Relaxed structures: amorphous C80Si20 at 2.806 g/cm³

A learned potential made each cell by melting and quenching, and DFT then relaxed it at 0 K.

A cell of the glass, at a fixed density (C80Si20), relaxed in r2SCAN+rVV10:
100
Lattice="9.6586 0 0 0 9.6586 0 0 0 9.6586" pbc="T T T"
Si 0.962 4.776 0.134
Si 3.599 5.856 0.125
C 7.479 8.53 0.264
C 2.651 4.037 0.561
Si 5.734 4.636 0.608
C 6.992 6.135 0.645
Si 8.014 0.591 0.662
Si 8.527 3.798 0.708
C 5.293 7.989 0.846
Si 0.692 8.273 0.908
C 3.379 9.373 0.859
C 3.122 1.282 0.957
C 6.376 1.657 1.09
C 1.012 6.381 1.109
C 6.661 7.576 1.197
C 2.515 6.744 1.442
C 6.78 3.076 1.48
C 4.641 8.951 1.506
C 7.984 5.406 1.611
C 2.376 8.383 1.6
C 2.951 3.61 1.9
C 9.191 9.437 2.023
C 3.216 2.18 2.15
C 5.957 1.057 2.399
Si 9.515 6.016 2.51
Si 9.346 2.961 2.692
C 2.824 6.045 2.742
C 6.814 7.686 2.743
C 5.069 9.558 2.764
C 7.233 2.907 2.927
C 2.992 4.593 2.938
C 7.162 5.241 2.892
Si 0.502 0.904 3.22
Si 8.625 8.011 3.246
C 6.58 6.379 3.34
C 6.713 1.638 3.37
C 3.475 1.777 3.502
Si 2.345 8.759 3.466
C 0.16 4.51 3.634
C 5.86 8.582 3.595
C 6.989 4.083 3.691
C 3.855 0.35 3.753
C 2.811 6.933 3.818
C 3.162 4.109 4.268
C 7.058 0.943 4.539
C 5.758 6.426 4.487
C 5.113 7.636 4.49
C 3.42 2.716 4.584
C 6.601 9.335 4.7
C 6.526 4.187 5.027
C 0.234 4.557 5.008
C 9.454 1.128 5.123
C 2.996 6.392 5.098
C 8.948 7.839 5.117
C 4.106 0.032 5.173
C 3.143 5.046 5.295
C 5.851 5.368 5.403
Si 0.794 8.955 5.384
C 8.084 1.446 5.457
C 4.438 8.295 5.633
Si 9.122 6.046 5.779
C 0.657 2.042 5.913
C 3.635 2.255 5.96
C 0.61 3.528 5.987
C 6.796 8.692 5.991
C 3.318 7.37 6.139
C 3.972 0.921 6.201
C 6.701 3.365 6.218
C 8.041 8.245 6.256
C 7.687 2.316 6.507
C 5.464 5.335 6.822
C 5.562 8.455 6.783
C 1.276 1.518 7.016
Si 3.697 4.73 6.965
C 3.4 2.969 7.228
C 1.2 3.854 7.215
C 6.082 4.073 7.271
C 2.832 7.207 7.405
C 0.285 6.112 7.559
C 8.636 8.238 7.603
Si 0.202 0.153 7.715
Si 8.153 5.26 7.706
Si 4.725 0.216 7.769
C 1.843 2.63 7.77
C 8.166 2.33 7.92
C 1.33 5.16 7.943
Si 5.68 6.933 7.894
C 0.24 7.474 7.854
C 2.712 5.838 8.025
C 2.504 8.261 8.367
C 7.813 3.582 8.642
C 1.12 8.385 8.649
C 8.726 1.274 8.663
C 6.228 3.661 8.668
C 7.3 6.476 8.812
C 7.8 7.876 8.783
C 3.62 8.777 9.076
Si 5.383 1.978 9.18
Si 2.942 2.516 9.22
C 4.605 7.531 9.297

A cell of the glass, at a fixed density (C80Si20), relaxed in r2SCAN+rVV10:
100
Lattice="9.6586 0 0 0 9.6586 0 0 0 9.6586" pbc="T T T"
Si 3.384 1.408 0.066
C 5.602 3.451 0.112
Si 5.142 7.31 0.057
C 0.509 0.691 0.462
C 1.455 5.706 0.474
C 2.835 5.847 0.486
C 8.996 0.015 0.664
C 4.839 2.363 0.761
C 7.52 7.32 0.973
Si 5.881 0.731 1.05
Si 5.505 4.87 1.293
C 6.4 6.448 1.346
C 4.802 8.703 1.279
C 9.404 2.979 1.522
C 3.195 8.812 1.524
Si 0.473 4.718 1.7
C 3.75 5.664 1.672
C 2.756 0.634 1.763
C 1.21 0.817 1.84
C 9.105 8.947 1.86
C 8.406 7.769 2.001
C 4.551 2.87 2.212
C 0.741 2.205 2.292
C 0.525 9.381 2.635
C 5.873 3.633 2.711
C 8.776 5.473 2.656
C 5.888 6.84 2.733
Si 3.542 7.372 2.692
C 5.272 8.16 2.73
Si 7.819 2.958 2.77
Si 3.345 4.289 2.857
C 8.999 6.877 2.891
Si 3.857 1.461 3.212
C 1.54 4.336 3.171
Si 5.809 0.202 3.353
C 1.277 2.864 3.358
C 8.234 4.61 3.529
C 0.453 7.236 3.623
C 0.945 8.574 3.689
C 5.713 6.026 4.034
C 5.648 4.347 4.078
Si 1.422 5.854 4.36
C 3.063 6.75 4.38
Si 7.515 1.278 4.481
C 4.21 4.077 4.569
C 3.734 2.609 4.844
C 6.998 6.389 4.808
C 1.861 8.859 4.79
Si 1.89 2.243 4.931
C 7.781 5.09 4.865
C 4.476 6.429 4.931
C 2.265 0.477 5.182
C 6.595 4.114 5.329
C 7.124 7.621 5.439
C 2.493 7.746 5.372
C 8.458 0.1 5.658
C 7.039 2.68 5.718
C 4.309 5.17 5.728
C 4.707 7.586 5.848
C 4.206 1.647 5.873
Si 9.427 5.296 5.874
C 8.329 8.37 5.895
C 5.884 8.196 6.048
C 3.393 0.578 6.102
C 5.631 4.707 6.493
C 3.413 7.823 6.608
C 9.121 0.819 6.672
Si 0.858 3.456 6.652
Si 5.677 1.964 6.812
Si 8.434 2.466 6.966
C 3.436 5.32 6.953
C 9.073 7.814 6.953
C 3.443 9.255 7.186
C 8.776 6.414 7.259
C 4.898 3.606 7.363
C 6.146 8.791 7.393
Si 6.852 5.959 7.541
C 3.56 3.982 7.599
C 3.324 6.54 7.561
C 0.261 0.331 7.7
C 6.247 0.441 7.75
C 0.325 8.545 7.801
C 2.312 3.245 7.899
C 9.407 5.798 8.403
C 6.417 7.676 8.392
C 3.438 9.576 8.518
C 7.439 4.601 8.7
C 0.78 1.353 8.82
C 2.068 2.205 8.759
C 7.587 2.188 8.774
C 8.811 4.557 8.811
C 1.028 7.804 8.783
C 7.026 0.798 8.969
C 6.768 3.377 9.083
C 0.748 6.442 9.087
C 3.496 6.67 9.066
Si 9.225 2.79 9.386
C 7.421 8.069 9.439
Si 2.622 8.291 9.488
C 7.897 9.398 9.46

A cell of the glass, at a fixed density (C80Si20), relaxed in r2SCAN+rVV10:
100
Lattice="9.6586 0 0 0 9.6586 0 0 0 9.6586" pbc="T T T"
C 1.34 7.736 0.178
C 0.956 0.602 0.259
C 0.662 3.049 0.447
C 1.084 5.463 0.525
Si 6.584 6.853 0.547
Si 7.761 8.824 0.549
Si 8.384 3.4 0.596
C 1.647 9.06 0.552
C 1.283 1.789 0.86
C 1.732 6.613 1.023
Si 5.552 1.426 1.207
C 1.197 4.229 1.164
Si 8.626 5.773 1.16
C 3.883 8.246 1.308
C 2.81 9.211 1.322
Si 3.509 3.466 1.395
C 7.053 0.439 1.672
C 2.281 1.854 1.875
C 6.197 2.962 1.852
C 8.941 8.379 1.882
C 3.08 0.659 2.036
C 3.748 7.117 2.075
C 5.176 3.804 2.165
C 2.514 6.475 2.187
C 7.643 3.171 2.274
C 9.302 7.143 2.331
C 8.261 0.89 2.445
C 2.003 4.103 2.444
Si 5.423 6.65 2.516
C 4.327 0.838 2.737
C 9.162 9.526 2.652
Si 7.385 4.831 2.954
C 1.797 2.677 3.092
C 5.483 4.879 3.075
Si 5.933 9.601 3.141
C 8.395 2.162 3.212
C 2.179 5.407 3.29
C 0.344 7.055 3.587
C 6.066 7.878 3.745
C 0.339 9.49 3.795
C 4.048 1.685 3.883
C 0.261 2.348 3.861
C 0.778 5.686 3.94
C 2.861 2.395 4.124
C 4.631 5.145 4.242
C 6.369 1.346 4.32
C 0.744 8.217 4.31
C 7.43 2.187 4.392
C 3.302 5.526 4.353
C 0.417 1.007 4.524
C 9.598 4.746 4.467
C 8.119 4.732 4.601
C 5.085 1.748 4.838
C 7.057 7.651 4.774
C 0.287 3.396 5.025
C 7.602 3.391 5.343
C 2.683 2.847 5.419
Si 5.056 8.173 5.431
C 5.409 5.32 5.483
Si 7.172 5.975 5.463
C 1.548 8.383 5.526
C 3.16 6.247 5.728
C 0.515 0.929 5.924
C 1.491 3.454 5.897
C 4.912 2.261 6.097
C 8.897 3.141 6.119
C 4.64 6.431 6.108
C 2.584 7.615 6.051
Si 7.144 8.617 6.291
C 1.433 9.597 6.339
C 3.6 2.613 6.41
Si 5.956 3.695 6.354
C 9.235 1.767 6.713
C 1.524 4.588 6.859
C 2.676 5.42 6.897
C 7.838 5.932 7.2
C 3.15 8.31 7.235
Si 7.686 0.861 7.32
C 2.52 9.657 7.323
C 8.083 7.385 7.38
C 1.66 3.288 7.579
Si 9.352 4.686 7.591
C 4.657 6.42 7.609
C 2.99 2.605 7.758
C 3.559 5.425 7.921
C 3.126 1.071 8.01
C 4.126 7.75 8.045
C 9.634 1.828 8.149
C 5.817 3.914 8.22
C 9.011 7.983 8.196
Si 6.3 5.686 8.285
C 0.522 3.077 8.546
C 8.619 9.366 8.595
Si 4.846 0.898 8.762
Si 6.78 2.429 8.771
Si 3.983 3.872 8.781
C 9.636 0.7 8.902
C 0.346 7.25 8.934
C 0.202 5.828 9.084
Si 4.958 8.43 9.514

A cell of the glass, at a fixed density (C80Si20), relaxed in r2SCAN+rVV10:
100
Lattice="9.6586 0 0 0 9.6586 0 0 0 9.6586" pbc="T T T"
C 9.498 6.632 0.033
C 7.371 0.426 0.072
C 0.136 9.139 0.109
C 1.34 0.338 0.208
C 1.466 1.854 0.177
Si 6.646 5.404 0.421
C 3.895 1.421 0.551
C 3.97 3.824 0.619
Si 6.554 2.256 0.747
Si 3.207 5.528 0.844
C 8.221 3.147 0.991
C 5.398 4.174 1.011
C 6.859 7.148 1.145
C 3.136 8.113 1.141
Si 6.732 9.016 1.432
C 0.874 9.349 1.432
C 3.491 2.573 1.485
C 1.844 2.527 1.605
C 7.956 4.612 1.586
Si 8.519 6.409 1.645
C 1.799 8.281 1.846
Si 4.408 9.642 1.869
C 3.839 7.031 1.971
Si 1.476 4.438 2.134
C 0.338 0.623 2.436
C 5.703 1.982 2.438
C 0.876 1.874 2.607
Si 5.754 6.889 2.595
C 4.348 2.315 2.708
Si 8.116 3.176 2.809
Si 5.517 4.596 2.885
C 1.693 7.58 3.013
C 3.065 6.989 3.305
C 7.465 9.343 3.281
C 9.058 9.639 3.402
Si 3.255 5.084 3.501
C 6.633 2.121 3.618
C 8.424 6.979 3.599
C 0.1 2.714 3.655
C 7.184 7.914 3.822
C 3.848 9.312 3.75
C 3.836 2.134 4.065
Si 0.228 8.086 4.138
C 6.885 0.811 4.24
C 6.449 3.486 4.213
Si 0.216 4.563 4.161
C 8.31 5.691 4.264
C 3.454 8.07 4.308
C 3.665 0.816 4.558
C 9.385 0.556 4.733
C 0.051 1.898 4.877
C 7.264 5.487 5.16
C 6.738 7.829 5.213
C 6.77 4.186 5.413
C 6.642 0.588 5.582
Si 4.066 3.055 5.624
C 2.878 7.942 5.635
Si 2.612 4.953 5.67
C 0.123 9.278 5.668
C 6.606 6.592 5.796
C 3.185 0.682 5.931
C 6.39 8.923 6.013
C 2.26 6.725 6.122
Si 1.047 2.066 6.383
Si 0.545 4.242 6.43
C 2.711 9.133 6.398
C 2.881 2.017 6.596
C 6.609 1.519 6.793
C 6.285 3.987 6.842
C 5.57 2.678 6.915
C 5.673 6.429 6.858
C 0.522 0.321 7.01
C 5.338 5.126 7.236
C 1.293 6.76 7.168
C 5.727 8.763 7.244
C 8.015 1.725 7.3
C 5.125 7.561 7.546
C 0.439 5.652 7.569
C 1.759 9.186 7.589
C 7.518 4.056 7.724
C 8.904 0.591 7.809
C 8.38 2.951 7.868
C 3.294 2.317 8.021
C 1.133 7.895 7.969
C 4.291 4.978 8.144
C 4.754 2.533 8.202
Si 6.099 0.452 8.385
C 7.735 5.212 8.52
C 8.941 5.868 8.518
C 4.146 7.429 8.596
C 3.923 3.657 8.7
C 3.838 6.104 8.887
C 2.458 9.613 8.909
C 8.661 0.177 9.108
C 2.814 1.462 9.131
C 0.431 7.848 9.136
C 5.135 1.669 9.336
Si 9.595 2.989 9.371
C 3.39 8.441 9.41
Si 1.015 5.087 9.495
